Relaxed structures from a DFT study of interstitial H near the interface of Al2O3 on GaN(0001)

They can include metastable forms and reference structures, such as a clean host or a free molecule. Learned potentials proposed many of the starting structures, and made any amorphous part.

A periodic cell (Al52Ga75H5N75O79, charge -1), relaxed in r2SCAN:
286
Lattice="11.4785 0 0 -0.4415 11.47 0 -0.3313 -0.3754 23.6772" pbc="T T T"
N 7.865 5.498 0.031
N 0.798 10.091 0.029
N 8.745 2.456 0.103
N 2.531 4.005 0.076
N 10.958 4.786 0.114
N 6.967 8.556 0.146
N 6.546 0.172 0.231
N 0.341 1.689 0.178
N 4.754 6.265 0.159
N 1.69 7.064 0.24
N 3.913 9.366 0.185
N 10.049 7.835 0.283
N 9.159 10.891 0.278
Ga 5.166 1.484 0.675
Ga 2.162 2.192 0.698
Ga 7.361 3.737 0.674
Ga 4.32 4.469 0.747
Ga 2.552 10.627 0.743
Ga 10.48 3.009 0.765
Ga 1.228 5.244 0.795
Ga 9.58 6.005 0.798
Ga 6.559 6.752 0.772
Ga 3.487 7.573 0.815
Ga 0.347 8.359 0.827
Ga 5.675 9.828 0.833
Ga 10.969 11.341 0.796
Ga 8.306 0.734 0.855
Ga 8.688 9.085 0.884
N 5.192 1.442 2.659
N 2.116 2.196 2.661
N 10.506 2.973 2.709
N 7.402 3.726 2.665
N 4.319 4.492 2.701
N 1.234 5.263 2.729
N 9.613 6.017 2.74
N 6.531 6.791 2.725
N 3.443 7.564 2.744
N 2.55 10.622 2.7
N 10.955 11.381 2.732
N 8.294 0.694 2.778
N 0.358 8.336 2.754
N 8.725 9.095 2.8
N 5.654 9.855 2.765
Ga 3.438 0.936 3.344
Ga 5.647 3.215 3.335
Ga 2.56 3.972 3.345
Ga 6.514 0.186 3.376
Ga 0.356 1.703 3.364
Ga 8.736 2.487 3.379
Ga 10.945 4.751 3.379
Ga 7.838 5.498 3.354
Ga 4.763 6.275 3.364
Ga 1.677 7.047 3.385
Ga 10.061 7.806 3.385
Ga 6.963 8.569 3.415
Ga 3.873 9.354 3.38
Ga 0.801 10.12 3.393
Ga 9.184 10.883 3.408
N 6.525 0.178 5.321
N 3.433 0.932 5.297
N 0.348 1.703 5.318
N 8.751 2.471 5.331
N 5.651 3.218 5.289
N 2.561 3.966 5.285
N 10.944 4.753 5.317
N 7.833 5.511 5.292
N 4.752 6.29 5.312
N 1.663 7.043 5.317
N 10.064 7.808 5.321
N 3.869 9.348 5.327
N 0.79 10.124 5.323
N 6.974 8.585 5.352
N 9.189 10.877 5.35
Ga 4.321 4.494 5.928
Ga 9.6 6.022 5.947
Ga -0.084 -0.077 5.997
Ga 8.298 0.681 5.975
Ga 5.192 1.445 5.953
Ga 2.111 2.199 5.973
Ga 10.519 2.984 6.008
Ga 7.412 3.735 5.958
Ga 1.243 5.246 5.953
Ga 6.525 6.792 5.958
Ga 3.414 7.559 5.979
Ga 0.348 8.335 5.966
Ga 8.759 9.081 6.002
Ga 5.638 9.863 5.972
Ga 2.549 10.627 5.977
N -0.078 -0.07 7.95
N 8.301 0.671 7.924
N 5.182 1.445 7.898
N 2.109 2.179 7.932
N 7.412 3.725 7.905
N 4.337 4.5 7.87
N 1.29 5.192 7.869
N 9.533 6.009 7.859
N 6.514 6.815 7.899
N 3.378 7.558 7.922
N 0.357 8.39 7.88
N 8.785 9.071 7.944
N 5.631 9.873 7.915
N 2.547 10.632 7.922
N 10.531 3.001 7.963
Ga 8.761 2.464 8.548
Ga 5.643 3.226 8.512
Ga 2.591 3.961 8.524
Ga 7.821 5.524 8.547
Ga 4.739 6.305 8.493
Ga 6.993 8.61 8.52
Ga 3.851 9.339 8.543
Ga 6.517 0.198 8.559
Ga 3.432 0.923 8.585
Ga 0.343 1.697 8.626
Ga 10.945 4.875 8.617
Ga 1.553 7.011 8.611
Ga 10.14 7.717 8.621
Ga 0.793 10.105 8.597
Ga 9.2 10.865 8.583
H -0.065 6.495 9.257
N 5.628 3.255 10.443
N 4.786 6.322 10.419
N 6.479 0.254 10.509
N 3.398 0.926 10.543
N 8.73 2.446 10.49
N 2.592 3.979 10.497
N 7.816 5.534 10.52
N 6.978 8.672 10.456
N 3.854 9.381 10.487
N 9.21 10.896 10.535
N 0.345 1.625 10.629
N 10.859 4.695 10.629
N 1.739 7.038 10.636
N 10.027 7.789 10.598
N 0.799 10.015 10.572
Ga 1.209 5.224 11.015
Ga 7.394 3.723 11.052
Ga 4.367 4.563 11.066
Ga 6.516 6.87 11.068
Ga 3.505 7.593 11.107
Ga 8.754 9.128 11.115
Ga 5.626 9.927 11.059
Ga 8.271 0.671 11.18
Ga 5.139 1.525 11.177
Ga 2.117 2.217 11.191
Ga 10.467 2.902 11.162
Ga 2.533 10.61 11.202
Ga 9.541 6.019 11.277
Ga 0.334 8.225 11.252
Ga -0.51 11.264 11.29
H 8.289 0.618 12.717
O 6.588 7.384 12.841
O 7.319 3.375 12.885
O 4.768 4.785 12.919
O 1.125 5.013 12.858
O 3.904 7.52 12.912
O 5.348 10 12.884
O 4.778 1.95 12.961
O 1.839 2.437 13.041
O 9.056 8.992 12.957
O 10.401 2.966 13.118
O -0.246 10.709 13.098
O 2.563 10.839 13.096
O 9.026 6.135 13.15
O 0.215 7.856 13.188
Al 5.608 3.323 13.743
Al 8.143 7.676 13.664
Al 0.52 3.57 13.787
Al 5.308 8.384 13.809
Al 8.731 2.9 13.893
Al 4.031 6.072 13.925
Al 0.84 6.375 13.935
Al 4.174 10.888 13.936
Al 10.571 9.205 14.069
Al 1.136 11.145 14.298
Al 2.866 2.401 14.505
O 8.65 1.331 14.767
O -0.292 5.245 14.837
O 2.428 6.21 14.77
Al 9.34 5.738 14.915
O 6.966 8.617 14.868
O 5.532 0.469 15.014
O 4.123 3.609 15.001
O 4.258 9.42 14.98
O 5.085 6.847 15.083
O 9.647 7.625 15.12
O 0.422 0.791 15.168
O 3.045 0.756 15.23
O 6.646 2.98 15.236
O 8.975 4.018 15.195
O 0.724 9.642 15.243
O 9.453 10.248 15.241
Al 10.151 0.505 15.365
O 1.373 3.148 15.359
Al 7.019 1.175 15.593
O 7.532 5.941 15.677
Al 7.965 9.64 15.948
Al 6.502 7.317 16.135
Al 7.463 4.22 16.297
Al 4.494 0.844 16.498
Al 2.422 6.494 16.515
Al 0.637 1.974 16.625
Al -0.159 5.064 16.632
O 7.245 11.089 16.562
Al 4.348 3.967 16.727
Al 4.073 9.16 16.666
O 10.336 1.435 16.844
O 0.754 6.481 16.934
O 2.587 8.22 16.859
Al 0.984 9.117 16.895
O 9.734 5.828 16.98
Al 9.624 7.614 17.021
O 7.975 8.278 17.099
O 6.145 1.442 17.212
O 3.817 2.374 17.287
O 5.924 4.522 17.38
O 3.237 5.22 17.423
O 5.331 8.061 17.359
O 10.78 8.898 17.445
O -0.015 3.551 17.508
O 3.976 10.756 17.463
O 8.507 3.818 17.782
Al 9.571 2.46 18.023
Al 7.147 0.37 18.078
O 1.509 1.395 18.118
O 1.564 9.865 18.482
Al 9.064 5.362 18.701
O 8.497 1.19 18.755
Al 3.306 2.326 18.974
O 9.702 7.233 19.02
Al 5.074 7.681 19.07
Al 10.268 9.297 19.125
Al 1.531 -0.015 19.21
Al 5.895 4.64 19.206
O 2.135 3.68 19.345
O 5.907 10.8 19.255
O -0.63 11.018 19.314
Al 0.313 3.469 19.384
Al 2.931 5.323 19.373
O 4.651 6.015 19.429
O 3.75 8.817 19.428
O 8.68 10.125 19.352
Al 4.091 10.658 19.359
O 10.567 2.196 19.505
O 10.71 4.961 19.456
O 1.682 6.647 19.472
O 3.397 0.609 19.601
Al 9.862 0.501 19.675
O 4.809 3.274 19.675
O 7.538 5.214 19.707
Al 1.948 8.451 19.653
Al -0.187 6.669 19.817
O 6.503 8.095 19.938
Al 7.113 9.689 19.864
O 0.123 8.507 20.084
O 1.582 -0.273 21.138
O 6.735 2.086 21.334
O 0.54 3.622 21.309
O 3.047 5.134 21.301
O 3.982 10.627 21.324
O 9.322 0.63 21.407
O 3.404 2.287 21.548
O 5.809 4.773 21.526
O 2.046 8.659 21.473
Al 5.243 2.939 21.559
O 8.965 3.857 21.575
O 10.79 6.321 21.558
O 7.241 9.762 21.634
Al 3.168 0.46 21.679
Al 7.606 5.133 21.653
O 8.024 6.923 21.723
O 4.833 7.645 21.739
O 10.024 9.266 21.73
Al 0.479 9.596 21.764
Al 8.349 2.133 21.895
Al 2.237 3.643 21.869
Al 10.611 4.52 21.911
Al 6.635 8.071 21.89
Al 4.481 5.898 21.977
Al 3.671 9.008 22.012
Al 9.633 7.528 22.137
Al 8.764 10.48 22.141
H -0.012 1.29 22.835
H 6.252 -0.235 22.887
H 1.357 6.716 22.897
N 3.099 0.511 23.646
N 5.266 2.864 23.64

A periodic cell (Al52Ga75H5N75O79, net moment 1 μB), relaxed in r2SCAN:
286
Lattice="11.4785 0 0 -0.4415 11.47 0 -0.3313 -0.3754 23.6772" pbc="T T T"
N 7.865 5.498 0.033
N 0.796 10.089 0.03
N 8.743 2.459 0.104
N 2.529 4.006 0.076
N 10.957 4.787 0.122
N 6.965 8.554 0.146
N 6.543 0.173 0.223
N 0.339 1.689 0.183
N 4.752 6.265 0.163
N 1.688 7.063 0.246
N 3.908 9.366 0.187
N 10.049 7.833 0.288
N 9.158 10.888 0.282
Ga 5.164 1.485 0.668
Ga 2.161 2.195 0.696
Ga 7.359 3.739 0.671
Ga 4.315 4.47 0.749
Ga 2.547 10.629 0.741
Ga 8.302 0.734 0.845
Ga 10.477 3.01 0.764
Ga 1.228 5.244 0.799
Ga 9.579 6.005 0.801
Ga 6.558 6.75 0.77
Ga 3.485 7.573 0.815
Ga 0.346 8.358 0.83
Ga 5.673 9.83 0.824
Ga 10.97 11.339 0.793
Ga 8.686 9.082 0.882
N 5.188 1.445 2.656
N 2.115 2.205 2.664
N 10.503 2.976 2.713
N 7.397 3.731 2.669
N 4.31 4.492 2.709
N 1.23 5.265 2.739
N 9.613 6.016 2.748
N 6.532 6.788 2.728
N 2.543 10.624 2.705
N 10.955 11.377 2.736
N 8.287 0.695 2.771
N 3.44 7.564 2.751
N 0.356 8.332 2.765
N 8.723 9.091 2.803
N 5.652 9.857 2.759
Ga 3.436 0.941 3.333
Ga 0.356 1.704 3.346
Ga 5.643 3.217 3.329
Ga 6.508 0.188 3.363
Ga 8.728 2.487 3.364
Ga 2.552 3.978 3.355
Ga 10.944 4.751 3.382
Ga 7.842 5.499 3.358
Ga 4.765 6.274 3.356
Ga 1.677 7.044 3.388
Ga 10.059 7.803 3.383
Ga 6.957 8.568 3.403
Ga 3.873 9.357 3.365
Ga 0.798 10.114 3.396
Ga 9.176 10.885 3.386
N 6.517 0.181 5.315
N 3.428 0.94 5.296
N 0.35 1.702 5.306
N 8.741 2.469 5.323
N 5.645 3.224 5.292
N 2.543 3.984 5.316
N 10.944 4.75 5.337
N 7.85 5.515 5.312
N 4.76 6.29 5.312
N 1.667 7.04 5.339
N 10.06 7.804 5.335
N 6.967 8.585 5.347
N 3.87 9.354 5.32
N 0.784 10.108 5.349
N 9.177 10.879 5.335
Ga 5.189 1.449 5.946
Ga 7.408 3.736 5.949
Ga 4.317 4.499 5.925
Ga 6.531 6.792 5.949
Ga 11.377 -0.069 5.951
Ga 8.286 0.682 5.955
Ga 2.107 2.203 5.966
Ga 10.508 2.966 5.973
Ga 1.226 5.257 5.983
Ga 9.611 6.021 5.964
Ga 3.434 7.565 5.951
Ga 0.342 8.31 5.967
Ga 8.745 9.088 5.968
Ga 5.637 9.869 5.956
Ga 2.557 10.634 5.952
N -0.105 -0.064 7.921
N 8.29 0.667 7.915
N 5.176 1.449 7.898
N 2.099 2.199 7.935
N 10.517 2.953 7.94
N 7.417 3.736 7.903
N 4.315 4.511 7.873
N 9.609 6.019 7.92
N 6.541 6.81 7.898
N 3.423 7.575 7.909
N 0.343 8.316 7.939
N 8.767 9.086 7.925
N 5.632 9.88 7.91
N 2.535 10.634 7.918
N 1.217 5.258 7.961
Ga 0.752 10.127 8.443
Ga 8.738 2.449 8.538
Ga 5.638 3.234 8.502
Ga 2.574 3.979 8.543
Ga 4.769 6.298 8.49
Ga 6.978 8.61 8.512
Ga 3.87 9.363 8.538
Ga 6.512 0.202 8.554
Ga 3.427 0.938 8.583
Ga 0.352 1.686 8.62
Ga 10.906 4.746 8.581
Ga 7.844 5.523 8.556
Ga 1.675 7.045 8.574
Ga 10.062 7.781 8.588
Ga 9.181 10.875 8.565
H 1.581 9.25 10.115
N 5.641 3.254 10.431
N 4.783 6.32 10.418
N 6.997 8.657 10.448
N 6.501 0.241 10.508
N 3.419 0.94 10.548
N 8.748 2.436 10.482
N 2.61 3.969 10.511
N 7.813 5.52 10.524
N 3.855 9.376 10.495
N 9.249 10.859 10.519
N 0.367 1.607 10.633
N 10.882 4.727 10.563
N 1.691 7.026 10.582
N 10.057 7.726 10.554
N 0.925 9.897 10.572
Ga 1.231 5.197 11.014
Ga 10.479 2.917 11.146
Ga 7.399 3.708 11.053
Ga 4.386 4.554 11.075
Ga 6.516 6.86 11.072
Ga 3.497 7.575 11.108
Ga 8.773 9.091 11.1
Ga 5.652 9.912 11.061
Ga 8.29 0.658 11.177
Ga 5.175 1.531 11.176
Ga 2.14 2.219 11.22
Ga -0.11 -0.157 11.336
Ga 9.524 5.984 11.29
Ga 2.638 10.673 11.284
Ga 0.277 8.122 11.354
H 8.354 0.57 12.708
O 6.596 7.38 12.837
O 4.809 1.932 12.95
O 7.32 3.359 12.879
O 4.782 4.774 12.921
O 1.102 5.014 12.85
O 3.889 7.501 12.908
O 9.094 8.954 12.93
O 5.356 9.983 12.882
O -0.192 10.668 13.046
O 1.84 2.442 13.06
O 10.392 2.985 13.087
O 2.592 10.85 13.142
O 9.035 6.122 13.154
O 0.225 7.826 13.232
Al 8.151 7.666 13.672
Al 5.607 3.308 13.751
Al 0.501 3.572 13.8
Al 5.313 8.363 13.816
Al 8.725 2.902 13.891
Al 4.037 6.053 13.932
Al 0.847 6.341 13.979
Al 4.213 10.873 13.956
Al 10.572 9.186 14.105
Al 1.144 11.162 14.328
Al 2.835 2.414 14.554
O 8.632 1.328 14.75
O -0.295 5.21 14.842
O 2.441 6.179 14.778
Al 9.339 5.729 14.934
O 6.976 8.614 14.859
O 5.515 0.48 15.032
O 4.116 3.605 15.007
O 4.279 9.408 14.987
O 0.382 0.799 15.129
O 5.096 6.846 15.068
O 9.654 7.627 15.117
O 6.64 2.982 15.24
O 8.972 4.008 15.196
O 0.704 9.651 15.242
O 9.439 10.249 15.21
O 3.005 0.768 15.267
Al 10.119 0.507 15.37
O 1.349 3.15 15.373
Al 7.01 1.181 15.605
O 7.534 5.939 15.666
Al 7.96 9.639 15.951
Al 6.507 7.314 16.139
Al 7.459 4.219 16.304
Al 4.48 0.848 16.523
Al 2.424 6.493 16.523
Al 0.616 1.961 16.631
Al -0.16 5.052 16.646
O 7.252 11.096 16.56
Al 4.348 3.969 16.738
Al 4.074 9.156 16.676
O 10.318 1.428 16.844
O 2.581 8.223 16.839
O 0.746 6.487 16.897
Al 0.978 9.117 16.899
O 9.731 5.823 16.964
Al 9.623 7.609 17.037
O 7.971 8.272 17.091
O 6.141 1.44 17.222
O 3.814 2.38 17.304
O 5.925 4.53 17.382
O 3.234 5.219 17.426
O 5.328 8.049 17.357
O 10.77 8.907 17.439
O -0.027 3.537 17.514
O 3.973 10.752 17.465
O 8.505 3.817 17.782
Al 9.57 2.461 18.032
Al 7.148 0.37 18.087
O 1.489 1.368 18.094
O 1.558 9.859 18.479
Al 9.063 5.358 18.702
O 8.496 1.192 18.762
Al 3.335 2.336 19.006
O 9.7 7.225 19.002
Al 5.072 7.677 19.074
Al 10.267 9.303 19.127
Al 1.528 -0.017 19.205
Al 5.9 4.647 19.214
O 2.137 3.673 19.345
O 8.675 10.124 19.343
O 5.904 10.795 19.254
O -0.633 11.016 19.321
Al 0.313 3.466 19.392
O 10.715 4.963 19.44
Al 2.928 5.322 19.379
O 4.649 6.013 19.43
O 3.745 8.813 19.418
Al 4.089 10.655 19.365
O 10.567 2.193 19.512
O 1.677 6.644 19.456
O 3.395 0.609 19.595
Al 9.861 0.5 19.683
O 4.823 3.276 19.681
O 7.542 5.216 19.709
Al 1.944 8.448 19.654
Al -0.191 6.667 19.817
O 6.503 8.093 19.938
Al 7.111 9.688 19.867
O 0.117 8.501 20.078
O 1.582 -0.278 21.135
O 6.736 2.085 21.338
O 0.538 3.628 21.309
O 3.045 5.136 21.3
O 3.976 10.622 21.32
O 9.321 0.627 21.412
O 3.402 2.288 21.537
O 5.811 4.777 21.527
O 2.041 8.652 21.471
Al 5.248 2.942 21.568
O 8.967 3.858 21.576
O 10.785 6.317 21.554
O 7.24 9.761 21.635
Al 3.164 0.459 21.678
Al 7.608 5.135 21.657
O 8.025 6.924 21.724
O 4.829 7.645 21.737
O 10.024 9.264 21.73
Al 0.476 9.595 21.764
Al 8.351 2.133 21.896
Al 2.235 3.645 21.87
Al 10.61 4.519 21.922
Al 6.633 8.07 21.89
Al 4.479 5.898 21.98
Al 3.665 9.006 22.014
Al 9.632 7.527 22.142
Al 8.763 10.478 22.144
H -0.014 1.291 22.838
H 6.248 -0.233 22.879
H 1.353 6.715 22.903
N 3.096 0.512 23.645
N 5.262 2.867 23.64

A periodic cell (Al52Ga75H5N75O79, charge +1), relaxed in HSE06:
286
Lattice="11.4785 0 0 -0.4415 11.47 0 -0.3313 -0.3754 23.6772" pbc="T T T"
N 7.859 5.5 0.041
N 0.793 10.089 0.047
N 8.738 2.461 0.111
N 2.526 4.009 0.067
N 10.952 4.787 0.116
N 6.538 0.174 0.225
N 0.334 1.688 0.196
N 4.748 6.267 0.167
N 6.96 8.555 0.15
N 3.903 9.367 0.189
N 1.68 7.066 0.259
N 10.046 7.834 0.297
N 9.156 10.892 0.286
Ga 5.161 1.487 0.66
Ga 2.158 2.201 0.683
Ga 7.352 3.741 0.666
Ga 4.309 4.471 0.74
Ga 2.544 10.629 0.739
Ga 8.296 0.736 0.839
Ga 10.472 3.014 0.758
Ga 1.222 5.241 0.786
Ga 9.575 6.002 0.791
Ga 6.554 6.751 0.765
Ga 3.482 7.572 0.807
Ga 0.341 8.36 0.836
Ga 5.67 9.831 0.814
Ga 10.966 11.338 0.797
Ga 8.681 9.084 0.872
N 5.19 1.448 2.654
N 2.114 2.211 2.657
N 10.498 2.982 2.712
N 7.396 3.733 2.671
N 4.307 4.493 2.708
N 1.227 5.262 2.733
N 9.611 6.015 2.745
N 6.531 6.789 2.729
N 3.441 7.561 2.746
N 2.54 10.625 2.72
N 8.283 0.7 2.768
N 0.355 8.336 2.783
N 8.719 9.091 2.796
N 5.654 9.859 2.754
N 10.955 11.378 2.752
Ga 3.437 0.954 3.312
Ga 0.356 1.719 3.327
Ga 5.642 3.221 3.322
Ga 2.551 3.981 3.349
Ga 4.766 6.272 3.349
Ga 3.881 9.351 3.344
Ga 6.505 0.19 3.356
Ga 8.725 2.49 3.359
Ga 10.941 4.755 3.377
Ga 7.84 5.5 3.351
Ga 1.682 7.036 3.37
Ga 10.046 7.8 3.365
Ga 6.955 8.568 3.394
Ga 0.796 10.117 3.4
Ga 9.162 10.885 3.367
N 6.512 0.183 5.311
N 3.434 0.962 5.276
N 0.351 1.727 5.287
N 8.742 2.472 5.321
N 5.647 3.23 5.288
N 2.544 3.984 5.314
N 10.945 4.759 5.337
N 7.849 5.517 5.308
N 4.762 6.29 5.308
N 1.679 7.026 5.323
N 10.047 7.8 5.32
N 6.972 8.585 5.342
N 3.888 9.343 5.3
N 9.157 10.88 5.317
N 0.785 10.113 5.406
Ga 11.33 -0.02 5.89
Ga 5.195 1.46 5.941
Ga 7.408 3.74 5.944
Ga 4.319 4.501 5.921
Ga 6.533 6.793 5.945
Ga 3.44 7.562 5.945
Ga 0.331 8.254 5.907
Ga 2.622 10.654 5.883
Ga 8.276 0.689 5.952
Ga 2.108 2.208 5.964
Ga 10.504 2.98 5.972
Ga 1.229 5.25 5.985
Ga 9.604 6.018 5.963
Ga 8.744 9.09 5.963
Ga 5.649 9.868 5.951
N 11.361 -0.043 7.874
N 8.295 0.668 7.907
N 5.176 1.45 7.891
N 2.099 2.197 7.93
N 10.523 2.957 7.936
N 7.419 3.74 7.895
N 4.314 4.511 7.867
N 9.615 6.027 7.918
N 6.545 6.812 7.892
N 3.426 7.575 7.9
N 0.348 8.3 7.905
N 8.776 9.09 7.918
N 5.636 9.878 7.901
Ga 0.78 10.133 7.945
N 2.579 10.646 7.864
N 1.22 5.265 7.96
Ga 6.514 0.202 8.549
Ga 8.74 2.453 8.534
Ga 5.64 3.237 8.498
Ga 2.576 3.98 8.545
Ga 4.775 6.297 8.489
Ga 6.984 8.612 8.512
Ga 3.875 9.355 8.539
Ga 3.429 0.944 8.589
Ga 0.354 1.687 8.632
Ga 10.907 4.75 8.584
Ga 7.847 5.526 8.556
Ga 1.687 7.052 8.587
Ga 10.065 7.789 8.597
Ga 9.185 10.875 8.573
H 0.952 9.701 9.884
N 5.637 3.251 10.42
N 4.788 6.316 10.412
N 7.006 8.662 10.443
N 6.498 0.241 10.495
N 3.402 0.909 10.543
N 8.747 2.448 10.469
N 2.607 3.963 10.507
N 7.817 5.524 10.518
N 3.859 9.373 10.478
N 9.242 10.874 10.517
N 0.353 1.616 10.627
N 10.882 4.733 10.557
N 1.697 7.019 10.572
N 10.086 7.738 10.552
N 0.838 9.949 10.859
Ga 7.396 3.709 11.05
Ga 1.231 5.196 11.02
Ga 10.476 2.92 11.149
Ga 4.386 4.55 11.073
Ga 6.522 6.865 11.074
Ga 3.5 7.579 11.092
Ga 8.787 9.1 11.102
Ga 5.652 9.915 11.059
Ga 8.29 0.668 11.164
Ga 5.165 1.52 11.162
Ga 2.132 2.205 11.22
Ga 9.53 6 11.283
Ga 2.615 10.619 11.293
Ga -0.528 11.282 11.349
Ga 0.322 8.131 11.382
H 8.348 0.609 12.702
O 1.091 5.025 12.85
O 6.615 7.396 12.831
O 4.817 1.925 12.926
O 7.318 3.359 12.868
O 4.773 4.766 12.918
O 3.905 7.504 12.886
O 9.11 8.964 12.928
O 5.343 9.988 12.872
O 1.837 2.449 13.055
O 10.389 2.993 13.079
O 9.049 6.134 13.141
O -0.243 10.735 13.136
O 2.588 10.847 13.148
O 0.232 7.822 13.242
Al 5.602 3.292 13.747
Al 8.169 7.679 13.677
Al 0.496 3.582 13.801
Al 5.323 8.374 13.813
Al 8.715 2.899 13.895
Al 4.053 6.066 13.916
Al 0.85 6.344 13.997
Al 4.203 10.879 13.959
Al 10.578 9.219 14.12
Al 1.14 11.156 14.361
Al 2.822 2.406 14.558
O 8.648 1.324 14.751
O -0.294 5.205 14.84
O 2.462 6.177 14.762
Al 9.338 5.733 14.93
O 6.984 8.623 14.854
O 5.522 0.483 15.023
O 4.122 3.576 15.006
O 4.291 9.413 14.985
O 5.108 6.859 15.053
O 9.635 7.627 15.114
O 0.413 0.79 15.215
O 6.657 2.976 15.222
O 8.964 4.019 15.184
O 9.444 10.256 15.239
O 3.021 0.762 15.259
O 0.706 9.629 15.254
Al 10.14 0.515 15.391
O 1.345 3.149 15.364
Al 7.019 1.176 15.598
O 7.537 5.946 15.675
Al 7.963 9.643 15.952
Al 6.512 7.325 16.132
Al 7.457 4.223 16.294
Al 4.491 0.848 16.514
Al 2.446 6.498 16.506
Al -0.144 5.081 16.643
O 7.248 11.096 16.558
Al 0.62 1.991 16.661
Al 4.34 3.955 16.737
Al 4.085 9.163 16.673
O 10.314 1.484 16.845
O 0.753 6.542 16.822
O 2.604 8.22 16.842
Al 0.973 9.061 16.898
O 9.742 5.825 16.968
Al 9.608 7.607 17.037
O 7.964 8.279 17.092
O 6.146 1.442 17.209
O 3.809 2.369 17.304
O 5.916 4.518 17.373
O 3.222 5.211 17.42
O 5.331 8.049 17.357
O 10.761 8.893 17.446
O 0.031 3.584 17.525
O 3.98 10.756 17.468
O 8.499 3.829 17.778
Al 9.527 2.457 18.047
Al 7.134 0.361 18.079
O 1.496 1.409 18.148
O 1.544 9.844 18.477
Al 9.059 5.359 18.708
O 8.482 1.175 18.765
Al 3.297 2.324 18.994
O 9.689 7.211 19.007
Al 5.068 7.681 19.073
Al 10.275 9.316 19.122
Al 1.53 -0.025 19.21
Al 5.887 4.641 19.201
O 5.902 10.789 19.256
O -0.635 11.029 19.313
Al 0.307 3.466 19.389
O 2.137 3.681 19.38
Al 2.922 5.326 19.379
O 4.643 6.014 19.423
O 1.656 6.646 19.442
O 3.739 8.812 19.43
O 8.684 10.121 19.376
Al 4.086 10.65 19.366
O 10.543 2.207 19.504
O 10.699 4.958 19.469
O 3.388 0.598 19.605
Al 9.856 0.504 19.688
O 4.807 3.277 19.681
O 7.529 5.206 19.711
Al 1.933 8.447 19.656
Al -0.209 6.668 19.828
O 6.49 8.101 19.949
Al 7.112 9.69 19.876
O 0.103 8.503 20.09
O 1.577 -0.287 21.141
O 0.528 3.618 21.314
O 3.038 5.149 21.305
O 3.971 10.62 21.327
O 9.317 0.633 21.419
O 6.728 2.094 21.352
O 3.401 2.283 21.547
O 5.801 4.777 21.537
O 2.031 8.645 21.476
Al 5.238 2.946 21.556
O 8.955 3.86 21.587
O 10.779 6.321 21.567
O 7.241 9.758 21.644
Al 3.16 0.454 21.672
Al 7.597 5.132 21.65
O 8.019 6.922 21.733
O 4.825 7.645 21.749
Al 2.233 3.646 21.846
O 10.028 9.264 21.756
Al 0.472 9.591 21.769
Al 8.341 2.138 21.9
Al 10.601 4.52 21.905
Al 6.628 8.069 21.889
Al 4.476 5.899 21.98
Al 3.657 9.003 22.007
Al 9.625 7.528 22.147
Al 8.764 10.478 22.141
H 6.243 -0.233 22.884
H -0.025 1.287 22.854
H 1.34 6.723 22.918
N 3.091 0.512 23.652
N 5.257 2.869 23.651
